Relaxed structures from a DFT study of an O vacancy near the interface of SiO2 on Si(111)

They can include metastable forms and reference structures, such as a clean host or a free molecule. Learned potentials proposed many of the starting structures, and made any amorphous part.

A periodic cell (H6O84Si182, charge +1, net moment 1 μB), relaxed in r2SCAN:
272
Lattice="11.5491 0 0 0 13.3358 0 -0.2515 0.7446 30.4363" pbc="T T T"
Si 9.546 10.206 0.633
Si 7.546 0.199 0.698
Si 0.032 6.902 0.746
Si 1.83 10.291 0.702
Si 5.581 10.332 0.727
Si 3.802 0.397 0.832
Si 11.345 0.385 0.793
Si 1.985 3.45 0.772
Si 5.69 3.623 0.821
Si 3.733 6.992 0.803
Si 9.63 3.628 0.862
Si 7.632 6.875 0.883
Si 7.645 2.469 1.443
Si 7.563 9.176 1.394
Si 9.494 12.441 1.43
Si 1.809 12.56 1.352
Si 1.898 5.722 1.5
Si 11.477 9.145 1.474
Si 5.657 5.846 1.572
Si 9.619 5.858 1.573
Si 3.721 9.2 1.585
Si 5.648 12.503 1.58
Si -0.012 2.536 1.656
Si 3.85 2.514 1.779
Si 7.645 2.481 3.827
Si 7.609 9.167 3.787
Si 11.471 9.152 3.833
Si 1.825 12.525 3.774
Si 9.544 12.482 3.809
Si 1.878 5.784 3.867
Si 5.69 5.838 3.911
Si 9.595 5.826 3.912
Si 3.764 9.181 3.914
Si 5.685 12.504 3.917
Si 11.511 2.493 3.982
Si 3.804 2.508 4.069
Si 9.556 1.36 4.625
Si 7.642 4.713 4.617
Si 1.842 8.027 4.614
Si 5.706 8.069 4.642
Si 9.538 8.066 4.622
Si 3.737 11.411 4.646
Si 7.625 11.369 4.615
Si 11.476 11.382 4.59
Si 1.868 1.351 4.708
Si 5.747 1.377 4.7
Si 3.791 4.739 4.735
Si 11.507 4.723 4.7
Si 5.736 1.377 7.039
Si 9.559 1.369 6.985
Si -0.048 4.72 7.035
Si 7.647 4.719 6.975
Si 1.856 8.038 6.969
Si 5.721 8.065 6.994
Si 9.555 8.058 6.988
Si 3.766 11.398 7.005
Si 7.644 11.375 6.975
Si 11.483 11.384 6.957
Si 1.863 1.357 7.053
Si 3.795 4.73 7.059
Si 1.844 10.259 7.748
Si 7.65 0.249 7.78
Si 3.801 0.27 7.817
Si 11.47 0.25 7.785
Si 1.87 3.597 7.794
Si 5.735 3.609 7.774
Si 9.563 3.598 7.752
Si -0.063 6.949 7.776
Si 7.635 6.94 7.774
Si 3.79 6.959 7.772
Si 5.71 10.289 7.761
Si 9.568 10.276 7.767
Si -0.078 0.251 10.141
Si 7.649 0.252 10.124
Si 1.876 3.601 10.136
Si 5.748 3.609 10.115
Si 9.572 3.605 10.1
Si -0.039 6.944 10.128
Si 3.8 6.947 10.113
Si 7.642 6.941 10.138
Si 1.852 10.253 10.102
Si 5.726 10.285 10.12
Si 9.577 10.275 10.129
Si 3.804 0.274 10.173
Si -0.065 2.489 10.877
Si 3.821 2.525 10.898
Si 7.664 2.474 10.879
Si 1.891 5.825 10.905
Si 5.705 5.821 10.904
Si 9.583 5.832 10.875
Si -0.065 9.152 10.935
Si 3.793 9.168 10.869
Si 7.651 9.173 10.905
Si 1.858 12.469 10.877
Si 5.732 12.493 10.939
Si 9.546 12.484 10.948
Si -0.053 2.493 13.218
Si 7.679 2.472 13.223
Si 3.836 2.553 13.242
Si 9.604 5.833 13.219
Si 3.8 9.167 13.209
Si 1.851 12.455 13.219
Si 1.915 5.826 13.264
Si 5.696 5.809 13.262
Si -0.069 9.141 13.302
Si 7.661 9.176 13.267
Si 5.734 12.502 13.301
Si 9.521 12.492 13.312
Si 1.908 1.376 13.846
Si 7.669 4.71 13.903
Si 5.736 1.421 14.021
Si -0.018 4.715 13.994
Si 1.902 8.05 14.023
Si 5.725 8.05 13.955
Si -0.102 11.379 14.034
Si 3.792 11.373 14.002
Si 9.594 1.392 14.078
Si 9.54 8.019 14.092
Si 3.793 4.731 14.201
Si 7.614 11.36 14.177
Si 1.949 1.346 16.133
Si 7.688 4.688 16.21
Si 0.026 4.731 16.336
Si 5.73 8.042 16.28
Si 3.769 11.368 16.341
Si 5.735 1.445 16.367
Si 1.932 8.065 16.372
Si 11.389 11.368 16.381
Si 9.624 1.415 16.458
Si 9.521 7.958 16.476
Si 7.576 11.34 16.598
Si 3.788 4.729 16.666
Si 1.792 10.307 17.043
Si 0.07 13.617 17.033
Si 3.829 13.598 17.034
Si 9.627 3.703 17.106
Si 0.012 6.959 17.117
Si 7.629 13.66 17.129
Si 1.816 3.441 17.172
Si 5.837 3.669 17.201
Si 7.518 6.813 17.151
Si 5.574 10.174 17.248
Si 3.874 7.053 17.301
Si 9.521 10.161 17.272
H 3.786 13.611 18.516
O 0.483 13.754 18.643
O 1.478 2.964 18.749
O 9.695 3.98 18.743
O 1.651 10.374 18.678
O 7.442 0.564 18.76
O 6.215 3.929 18.824
O 7.084 6.491 18.754
O 4.137 7.449 18.923
O 5.228 9.889 18.871
O 9.597 9.895 18.928
Si 0.193 6.924 19.439
Si 1.156 1.583 19.535
Si 6.731 5.203 19.679
Si 4.492 8.776 19.811
H 1.213 5.946 19.89
O 10.256 6.381 19.941
O 7.995 11.641 19.962
Si 9.643 4.882 20.073
O 0.582 8.377 20.112
Si 1.592 9.658 20.105
Si 7.972 13.241 20.108
O 2.499 1.041 20.266
Si 8.916 10.363 20.307
O 9.441 13.798 20.442
O 3.11 9.26 20.498
O 8.079 4.908 20.555
O 0.124 1.818 20.756
O 5.555 5.482 20.796
O 7.955 9.262 21.014
O 5.471 8.551 21.115
O 10.52 4.159 21.208
O 1.089 10.78 21.154
O 6.998 13.606 21.313
O 10.02 10.719 21.413
Si 10.573 0.897 21.485
O 4.655 1.439 21.621
Si 3.048 1.43 21.718
Si 6.647 9.271 21.951
Si -0.16 11.297 22.015
O 11.259 12.909 22.101
O 2.516 2.908 22.153
Si 5.933 0.799 22.347
Si 5.293 5.401 22.36
O 9.98 1.926 22.613
Si 10.46 3.48 22.647
O 1.626 6.872 22.62
O 6.322 10.722 22.579
O 4.164 6.401 22.924
H 0.916 7.436 22.934
O 2.538 13.732 22.869
O 5.146 3.957 23.03
O 6.806 5.861 23.054
O 6.665 1.892 23.289
O 5.433 12.984 23.337
O 0.289 3.604 23.446
O 9.392 4.423 23.448
O 6.937 8.45 23.352
O 0.025 10.714 23.501
Si 1.879 3.38 23.569
Si 2.698 6.307 23.686
Si 6.002 11.599 23.903
O 2.536 4.751 24.047
Si 8.085 5.039 24.024
Si 5.968 3.065 24.111
Si 6.874 7.143 24.208
Si 2.199 0.653 24.437
O 2.212 2.254 24.685
O 7.197 3.936 24.745
O 8.274 6.482 24.755
O 4.82 11.004 24.823
O 0.702 13.515 24.783
Si 0.741 10.443 24.907
O 2.3 10.831 24.934
O 7.292 11.837 24.87
H 9.822 13.03 25.005
O 2.518 7.041 25.118
O 5.663 6.923 25.224
O 0.669 8.867 25.199
O 4.998 2.585 25.291
O 3.274 13.211 25.36
Si 3.532 11.623 25.594
Si 11.091 12.871 25.705
O -0.027 11.34 26.009
Si 1.544 7.864 26.121
Si 7.543 12.025 26.469
O 5.515 4.643 26.722
Si 5.622 6.233 26.73
Si 4.977 3.13 26.829
O 8.924 11.268 26.861
O 7.61 13.596 26.881
O 0.421 7.065 26.986
O 11.038 13.635 27.143
O 2.508 8.616 27.179
O 3.748 11.43 27.186
O 7.051 6.644 27.294
O 6.356 11.353 27.303
O 10.927 2.987 27.49
O 3.525 3.145 27.508
O 4.345 6.764 27.514
O 5.93 2.161 27.677
O 10.603 9.273 27.727
Si 0.035 1.553 27.942
O 8.036 9.068 27.937
Si 7.267 1.351 28.031
O 9.509 6.901 28.02
O 4.942 9.237 27.989
Si 9.255 10.148 27.993
Si 5.018 10.853 28.026
O 1.596 1.545 28.129
O 8.44 2.471 28.079
Si 10.921 7.699 28.061
Si 3.758 8.147 28.1
Si 8.012 7.479 28.256
Si 9.807 2.999 28.679
Si 2.718 2.551 28.77
O 10.71 1.65 29.426
O 9.335 10.916 29.407
O -0.024 7.58 29.54
O 5.033 11.339 29.548
O 7.175 14.023 29.486
O 1.956 3.728 29.596
O 9.649 4.255 29.618
O 3.304 7.883 29.6
H 1.628 10.952 29.646
O 3.654 1.585 29.657
O 7.403 7.267 29.709
H 5.278 4.351 29.769

A periodic cell (H6O84Si182, charge +1, net moment 1 μB), relaxed in r2SCAN:
272
Lattice="11.5491 0 0 0 13.3358 0 -0.2515 0.7446 30.4363" pbc="T T T"
Si 9.605 10.243 0.629
Si 7.564 0.198 0.673
Si 11.373 0.401 0.727
Si 0.043 6.886 0.726
Si 3.755 6.952 0.73
Si 1.854 10.279 0.671
Si 5.612 10.327 0.675
Si 3.829 0.401 0.804
Si 2.013 3.456 0.769
Si 5.707 3.614 0.82
Si 9.643 3.615 0.847
Si 7.634 6.835 0.818
Si 7.602 9.159 1.313
Si 1.832 12.557 1.312
Si 7.659 2.461 1.441
Si 9.521 12.469 1.429
Si 1.914 5.724 1.494
Si 9.624 5.85 1.55
Si 11.506 9.134 1.466
Si 3.752 9.171 1.518
Si 0.009 2.533 1.643
Si 5.666 5.835 1.568
Si 5.668 12.492 1.558
Si 3.868 2.506 1.783
Si 7.627 9.158 3.73
Si 1.834 12.522 3.745
Si 7.652 2.474 3.825
Si 11.488 9.145 3.822
Si 9.559 12.49 3.806
Si 1.887 5.779 3.86
Si 5.696 5.832 3.904
Si 9.597 5.82 3.892
Si 3.778 9.161 3.861
Si 5.695 12.496 3.896
Si -0.029 2.487 3.972
Si 3.813 2.5 4.07
Si 9.561 1.363 4.637
Si 7.644 4.708 4.617
Si 1.857 8.024 4.611
Si 5.72 8.069 4.623
Si 9.543 8.063 4.608
Si 3.742 11.394 4.614
Si 7.635 11.36 4.593
Si 11.486 11.38 4.583
Si 1.873 1.344 4.71
Si 5.753 1.366 4.705
Si 3.794 4.734 4.739
Si 11.508 4.719 4.693
Si 5.737 1.367 7.044
Si 9.559 1.367 6.995
Si -0.051 4.716 7.031
Si 7.645 4.715 6.976
Si 1.861 8.035 6.967
Si 5.721 8.061 6.981
Si 9.553 8.055 6.978
Si 3.762 11.389 6.984
Si 7.644 11.366 6.961
Si 11.482 11.382 6.954
Si 1.861 1.35 7.057
Si 3.792 4.723 7.064
Si 7.649 0.238 7.786
Si 11.466 0.246 7.798
Si 3.797 0.259 7.819
Si 1.862 3.591 7.802
Si 5.732 3.603 7.783
Si 9.559 3.598 7.763
Si -0.065 6.948 7.774
Si 7.632 6.939 7.776
Si 3.789 6.955 7.779
Si 1.84 10.257 7.751
Si 5.704 10.282 7.756
Si 9.564 10.273 7.77
Si 1.861 3.596 10.147
Si 5.737 3.603 10.124
Si 9.559 3.604 10.11
Si -0.052 6.944 10.13
Si 3.788 6.942 10.124
Si 7.631 6.94 10.143
Si 1.836 10.251 10.107
Si 5.709 10.278 10.12
Si 9.564 10.275 10.136
Si 7.638 13.579 10.133
Si 11.458 0.248 10.155
Si 3.791 0.265 10.178
Si -0.083 2.486 10.896
Si 3.807 2.518 10.905
Si 7.652 2.467 10.893
Si 1.872 5.821 10.918
Si 5.695 5.816 10.918
Si 9.571 5.833 10.887
Si 3.773 9.165 10.879
Si 7.636 9.172 10.916
Si 1.843 12.464 10.893
Si 5.718 12.483 10.948
Si -0.082 9.149 10.95
Si 9.532 12.481 10.971
Si -0.08 2.489 13.239
Si 7.665 2.465 13.238
Si 9.589 5.835 13.233
Si 3.767 9.161 13.22
Si 1.83 12.45 13.236
Si 3.818 2.547 13.251
Si 1.885 5.819 13.28
Si 5.686 5.805 13.277
Si -0.095 9.138 13.324
Si 7.641 9.175 13.281
Si 5.713 12.487 13.31
Si 9.502 12.491 13.341
Si 1.887 1.375 13.854
Si 7.663 4.703 13.92
Si 5.718 1.406 14.023
Si -0.048 4.707 14.03
Si 1.87 8.039 14.049
Si 5.697 8.052 13.957
Si 3.767 11.366 14.023
Si 9.571 1.39 14.122
Si 9.514 8.018 14.124
Si 11.427 11.376 14.065
Si 3.772 4.732 14.203
Si 7.593 11.358 14.203
Si 1.921 1.35 16.138
Si 7.684 4.67 16.227
Si 5.692 8.053 16.275
Si 5.708 1.419 16.362
Si -0.017 4.719 16.379
Si 1.883 8.044 16.401
Si 3.732 11.356 16.364
Si 11.362 11.367 16.417
Si 9.595 1.415 16.513
Si 9.479 7.949 16.516
Si 7.547 11.339 16.628
Si 3.769 4.737 16.658
Si 3.794 13.591 17.035
Si 7.455 6.798 17.149
Si 1.757 10.285 17.074
Si 0.053 13.621 17.064
Si 1.806 3.45 17.174
Si 5.807 3.644 17.158
Si 9.601 3.693 17.212
Si -0.038 6.938 17.168
Si 7.596 13.656 17.179
Si 3.848 7.063 17.315
Si 5.545 10.174 17.272
Si 9.489 10.159 17.311
H 3.756 13.619 18.516
O 1.51 2.978 18.749
O 6.946 6.467 18.708
O 1.619 10.329 18.704
O 0.515 13.773 18.651
O 7.391 0.557 18.804
O 6.194 3.863 18.759
O 9.688 3.943 18.848
O 4.118 7.475 18.917
O 5.204 9.894 18.885
O 9.567 9.919 18.959
Si 0.133 6.859 19.502
Si 1.174 1.609 19.555
Si 6.579 5.174 19.642
Si 4.491 8.775 19.848
H 1.16 5.872 19.912
O 10.201 6.327 20.008
O 7.963 11.658 20.006
O 0.557 8.323 20.118
Si 1.569 9.599 20.133
Si 8.002 13.261 20.142
Si 9.513 4.856 20.184
O 2.511 1.046 20.27
O 9.516 13.769 20.34
Si 8.884 10.376 20.351
O 7.925 4.912 20.508
O 3.091 9.225 20.519
O 5.28 5.394 20.599
O 0.112 1.882 20.736
O 7.946 9.257 21.039
O 5.47 8.573 21.14
O 1.072 10.71 21.185
Si 10.594 0.894 21.441
O 10.241 4.178 21.437
O 10.001 10.745 21.44
O 7.172 13.71 21.421
O 4.741 1.35 21.542
Si 3.143 1.412 21.698
Si 6.657 9.259 22.02
Si -0.16 11.301 22.018
O 11.334 12.915 22.017
O 2.679 2.901 22.146
Si 5.109 5.558 22.197
Si 6.028 0.893 22.39
O 6.321 10.764 22.54
O 9.944 1.815 22.613
O 6.512 6.22 22.616
O 3.821 6.44 22.661
O 1.256 6.771 22.664
Si 10.422 3.366 22.805
O 2.626 13.718 22.854
O 5.058 4.147 22.987
H 0.49 7.171 23.081
O 6.627 2.098 23.269
O 0.387 3.366 23.303
O 5.59 13.078 23.416
Si 1.96 3.338 23.535
O 6.967 8.536 23.454
O 0.007 10.789 23.534
Si 2.495 6.299 23.596
Si 6.061 11.621 23.884
Si 5.964 3.336 24.039
O 9.622 4.125 23.967
Si 6.911 7.005 23.951
O 2.436 4.761 24.064
Si 2.264 0.654 24.412
O 8.36 6.478 24.477
O 2.325 2.244 24.678
O 7.154 4.196 24.68
O 0.745 13.547 24.729
O 4.855 11.036 24.784
Si 8.591 4.904 24.906
Si 0.75 10.477 24.915
O 2.327 10.805 24.911
O 7.359 11.769 24.864
O 5.729 6.691 25.039
O 2.433 7.085 25.022
H 9.862 13.059 25.012
O 0.608 8.916 25.242
O 5.023 2.856 25.271
O 3.293 13.194 25.367
Si 3.56 11.607 25.56
Si 11.152 12.92 25.677
O 0.042 11.404 26.037
Si 1.516 7.877 26.084
Si 7.584 11.96 26.456
Si 5.716 6.27 26.606
Si 5.105 3.239 26.837
O 8.967 11.223 26.872
O 7.654 13.528 26.889
O 5.782 4.698 26.963
O 0.407 7.059 26.964
O 7.055 6.976 27.132
O 11.118 13.706 27.11
O 2.5 8.589 27.161
O 3.774 11.393 27.155
O 4.377 6.779 27.322
O 6.391 11.283 27.283
O 10.98 3.042 27.491
O 5.98 2.122 27.601
O 3.656 3.267 27.552
O 10.654 9.285 27.772
Si 0.124 1.616 27.902
Si 7.3 1.313 27.994
O 9.493 6.938 28.009
Si 10.928 7.694 28.048
Si 3.776 8.089 28.024
O 4.933 9.214 28.038
Si 5.037 10.824 27.997
O 1.686 1.635 28.072
O 8.501 2.408 28.06
Si 9.343 10.198 28.065
Si 8.009 7.544 28.264
O 8.108 9.16 28.254
Si 9.839 3.002 28.648
Si 2.807 2.622 28.745
O 10.8 1.668 29.409
O 9.512 11.068 29.418
O -0.014 7.531 29.53
O 3.351 7.72 29.528
O 5.058 11.365 29.513
O 7.184 14.024 29.474
O 3.7 1.62 29.648
O 2.007 3.759 29.601
O 9.647 4.237 29.611
H 1.628 10.936 29.616
O 7.358 7.123 29.668
H 5.294 4.338 29.773

A periodic cell (H6O84Si182, charge +2), relaxed in r2SCAN:
272
Lattice="11.5491 0 0 0 13.3358 0 -0.2515 0.7446 30.4363" pbc="T T T"
Si 9.473 3.657 0.377
Si 7.589 0.234 0.587
Si 11.377 0.346 0.603
Si 9.566 10.284 0.625
Si 3.713 0.415 0.719
Si 1.896 3.483 0.706
Si 3.719 6.948 0.702
Si 11.54 6.913 0.686
Si 1.818 10.296 0.666
Si 5.58 10.363 0.653
Si 5.628 3.626 0.765
Si 7.596 6.874 0.816
Si 7.621 2.5 1.323
Si 7.574 9.195 1.318
Si 11.39 2.562 1.378
Si 9.59 5.803 1.432
Si 9.52 12.502 1.433
Si 1.79 12.551 1.373
Si 5.642 12.567 1.446
Si 1.868 5.747 1.473
Si 3.728 9.18 1.479
Si 11.472 9.155 1.453
Si 5.638 5.841 1.551
Si 3.783 2.528 1.706
Si 7.623 2.497 3.724
Si 7.596 9.176 3.717
Si 11.427 2.522 3.763
Si 1.844 5.794 3.829
Si 9.562 5.806 3.792
Si 3.749 9.17 3.824
Si 11.454 9.155 3.802
Si 1.808 12.519 3.754
Si 5.663 12.523 3.803
Si 9.524 12.5 3.787
Si 5.66 5.839 3.88
Si 3.76 2.504 3.995
Si 1.791 1.385 4.617
Si 5.727 1.391 4.633
Si 9.529 1.391 4.58
Si 7.623 4.713 4.574
Si 11.468 4.712 4.631
Si 1.834 8.037 4.596
Si 5.694 8.081 4.606
Si 9.517 8.052 4.562
Si 3.736 11.409 4.59
Si 7.599 11.387 4.569
Si 11.455 11.39 4.581
Si 3.76 4.737 4.705
Si 9.534 1.381 6.946
Si 7.624 4.716 6.936
Si 1.84 8.039 6.949
Si 9.529 8.047 6.938
Si 7.612 11.375 6.936
Si 11.456 11.382 6.94
Si 1.81 1.372 6.98
Si 5.712 1.375 6.982
Si 3.765 4.722 7.031
Si 11.468 4.712 6.978
Si 5.697 8.065 6.963
Si 3.75 11.392 6.956
Si 9.541 3.604 7.746
Si 11.466 6.945 7.749
Si 1.828 10.265 7.739
Si 9.54 10.271 7.747
Si 3.765 0.278 7.762
Si 7.63 0.253 7.76
Si 11.443 0.257 7.773
Si 1.838 3.597 7.78
Si 5.717 3.606 7.755
Si 7.615 6.938 7.757
Si 3.774 6.955 7.769
Si 5.688 10.288 7.755
Si 11.445 0.248 10.134
Si 3.77 0.268 10.134
Si 1.846 3.594 10.128
Si 5.727 3.597 10.1
Si 9.546 3.602 10.096
Si -0.067 6.938 10.11
Si 3.779 6.934 10.117
Si 7.619 6.935 10.126
Si 1.824 10.248 10.096
Si 5.697 10.275 10.116
Si 9.548 10.269 10.118
Si 7.626 13.58 10.115
Si -0.088 2.485 10.893
Si 3.802 2.516 10.894
Si 7.647 2.468 10.895
Si 1.863 5.821 10.917
Si 5.697 5.808 10.918
Si 9.563 5.831 10.888
Si -0.088 9.148 10.949
Si 3.765 9.162 10.882
Si 7.631 9.168 10.917
Si 1.838 12.464 10.891
Si 5.704 12.49 10.936
Si 9.529 12.479 10.968
Si -0.079 2.481 13.237
Si 3.821 2.535 13.242
Si 7.666 2.455 13.245
Si 9.585 5.827 13.235
Si 3.761 9.15 13.223
Si 1.834 12.438 13.24
Si 1.877 5.81 13.28
Si 5.696 5.788 13.281
Si -0.098 9.129 13.33
Si 7.642 9.164 13.281
Si 5.706 12.482 13.304
Si 9.507 12.48 13.348
Si 1.896 1.367 13.865
Si 5.727 1.398 14.048
Si -0.05 4.699 14.044
Si 7.681 4.689 13.967
Si 5.702 8.042 13.959
Si 9.584 1.384 14.139
Si 1.874 8.031 14.076
Si 9.519 8.009 14.148
Si -0.106 11.368 14.103
Si 3.777 11.353 14.052
Si 3.779 4.724 14.197
Si 7.595 11.351 14.207
Si 1.939 1.335 16.149
Si 7.72 4.639 16.284
Si 5.692 8.03 16.272
Si 5.725 1.399 16.393
Si -0.016 4.71 16.392
Si 1.879 8.021 16.431
Si 3.752 11.329 16.402
Si 9.615 1.4 16.532
Si 9.481 7.934 16.544
Si 11.387 11.35 16.466
Si 3.78 4.721 16.638
Si 7.553 11.323 16.629
Si 0.09 13.616 17.109
Si 3.813 13.574 17.068
Si 1.826 3.45 17.177
Si 5.821 3.635 17.182
Si 7.455 6.784 17.182
Si -0.034 6.92 17.217
Si 1.791 10.26 17.151
Si 7.631 13.636 17.214
Si 9.653 3.664 17.315
Si 3.867 7.038 17.336
Si 5.579 10.133 17.321
Si 9.501 10.152 17.337
H 3.759 13.609 18.548
O 0.556 0.47 18.683
O 1.521 3.012 18.748
O 6.901 6.475 18.722
O 7.468 0.52 18.832
O 6.154 3.875 18.783
O 1.706 10.281 18.779
O 4.158 7.406 18.935
O 5.291 9.8 18.926
O 9.8 3.868 18.953
O 9.544 9.925 18.973
Si 1.204 1.656 19.59
Si 0.233 6.791 19.55
Si 6.584 5.172 19.674
H 1.313 5.824 19.849
Si 4.594 8.669 19.904
O 10.354 6.211 20.133
O 0.658 8.259 20.15
O 7.996 11.665 20.127
Si 1.676 9.533 20.211
Si 8.059 13.275 20.211
O 2.558 1.13 20.286
Si 9.566 4.787 20.295
O 7.969 4.92 20.447
Si 8.925 10.371 20.406
O 9.564 13.798 20.414
O 3.205 9.154 20.575
O 5.358 5.357 20.717
O 0.133 1.944 20.755
O 8.048 9.21 21.097
O 5.612 8.387 21.151
O 1.177 10.617 21.286
O 10.108 10.741 21.411
O 7.213 13.807 21.439
Si 10.681 0.903 21.493
O 4.786 1.415 21.569
Si 3.188 1.49 21.726
O 10.05 4.137 21.674
O -0.069 12.908 21.929
Si -0.073 11.297 22.035
Si 6.778 9.058 22.096
O 2.736 2.984 22.171
Si 5.274 5.454 22.334
Si 6.02 0.834 22.423
O 1.491 6.759 22.549
O 6.31 10.503 22.645
O 10.095 1.75 22.749
O 6.752 5.974 22.733
O 4.04 6.411 22.803
H 0.669 7.11 22.898
O 2.655 13.79 22.859
Si 10.447 3.328 23.007
O 5.188 4.034 23.102
O 5.524 12.876 23.217
O 0.454 3.513 23.284
O 6.586 1.889 23.494
O 7.205 8.286 23.481
Si 2.017 3.407 23.569
Si 2.632 6.325 23.622
O -0.021 10.863 23.574
Si 6.016 11.502 23.871
O 2.528 4.806 24.138
Si 7.106 6.778 24.078
Si 6.016 3.202 24.212
O 9.746 3.909 24.338
Si 2.267 0.703 24.421
O 2.34 2.29 24.691
O 0.745 13.597 24.679
O 8.449 6.202 24.82
O 4.805 11.007 24.812
O 7.313 11.74 24.826
H 9.849 13.04 24.821
O 7.255 3.941 24.919
O 2.28 10.871 24.945
O 2.401 7.183 24.988
Si 0.698 10.587 24.98
O 5.811 6.532 25.055
Si 8.672 4.628 25.307
O 0.555 9.021 25.297
O 4.987 2.837 25.403
O 3.308 13.233 25.36
Si 3.533 11.644 25.578
Si 11.079 13.056 25.606
Si 1.475 7.944 26.067
O 0.001 11.56 26.071
Si 7.511 11.97 26.417
Si 5.707 6.238 26.645
O 7.444 13.537 26.798
O 10.862 0.66 26.897
O 0.357 7.113 26.932
O 8.925 11.312 26.871
Si 5.039 3.248 26.959
O 5.792 4.686 27.091
O 6.997 7.032 27.165
O 2.46 8.609 27.174
O 6.36 11.214 27.235
O 3.744 11.418 27.172
O 4.332 6.788 27.253
O 8.357 2.486 27.615
O 10.803 3.235 27.595
O 3.569 3.375 27.587
Si 9.277 3.815 27.63
O 1.452 1.867 27.847
O 5.812 2.093 27.78
O 10.625 9.369 27.76
Si 7.246 1.369 27.893
Si -0.152 1.76 27.932
O 9.455 7.033 27.986
Si 10.898 7.777 28.016
Si 3.739 8.077 28.005
Si 5.01 10.816 27.98
O 4.883 9.209 28.066
Si 9.312 10.281 28.051
O 8.078 9.24 28.247
Si 7.969 7.63 28.262
Si 2.588 2.681 28.645
O 9.114 4.469 29.154
O 7.382 0.773 29.393
O 10.971 1.239 29.412
O 9.482 11.12 29.424
O 1.903 3.859 29.55
O -0.034 7.597 29.497
O 3.33 7.661 29.506
O 5.073 11.381 29.488
O 3.39 1.599 29.566
H 1.581 10.983 29.611
H 5.203 4.404 29.723
O 7.308 7.212 29.662
